Crystal record: Zn2Cl3Br (P-6m2)

Zn2Cl3Br was built from Mg2Cl3Br (P-6m2; itself a randomly generated crystal) by replacing Mg by Zn.

How was it computed?
Structure relaxed by PBEsol in the program VASP. Also run on that structure: G0W0@PBE (VASP) and the hybrid HSE06+D4 (our DFT code). Relaxed separately: the machine-learned potential PET-OMAD-S+D3(BJ).

Computing times, on virtual CPUs of a shared Intel Xeon (Granite Rapids) server
Method | k-points | One run
PBEsol (VASP) | 6×6×3 | not given
HSE06+D4 (our DFT code) | 4×4×2 | 86 s on 1 CPU
G0W0@PBE (VASP) | 3×3×1 | not given
PET-OMAD-S+D3(BJ) | n/a | under 1 s on 1 CPU
One run is the wall time to compute the 6-atom cell from scratch, at fixed geometry with those k-points, plus any analysis of its bands, orbitals and charges, which differs between methods.

A machine-learned potential finds that this structure, once disturbed, distorts and gains at least 259 meV per atom. The G0W0@PBE gap is rough, as its k-mesh is coarse. The formation energy's elemental references include the Br2 molecule.

Where are the atoms?
The crystal is hexagonal (P-6m2). Its primitive cell in extended XYZ format, in Å:
6
Lattice="4.1994 0 0 -2.0997 3.6368 0 0 0 9.5887" pbc="T T T"
Zn 2.1 1.212 7.262
Zn 2.1 1.212 2.326
Cl 2.1 1.212 0
Cl 0 2.425 7.28
Cl 0 2.425 2.308
Br 2.1 1.212 4.794

Zn has 1 Br at 2.47 and 4 Cl at 2.33 to 2.42 Å.

What does the calculation predict?
Band gap (eV): PBEsol gives 0.85, G0W0@PBE gives 2.83, HSE06+D4 gives 2.32
Formation energy (eV/atom): PBEsol gives −0.871, PET-OMAD-S+D3(BJ) gives −0.915
Volume per atom (Å³): PBEsol gives 24.41, PET-OMAD-S+D3(BJ) gives 23.68
Harmonic-mean electron mass (m_e): PBEsol gives 0.218
Highest TO phonon at Γ (cm⁻¹): PBEsol gives 300, PET-OMAD-S+D3(BJ) gives 311

In PBEsol the gap is direct; the valence edge is mainly Br p; the conduction edge is mainly Zn s.

What is known of its stability?
At 0 K, PBEsol finds a vibration that is very soft or unstable.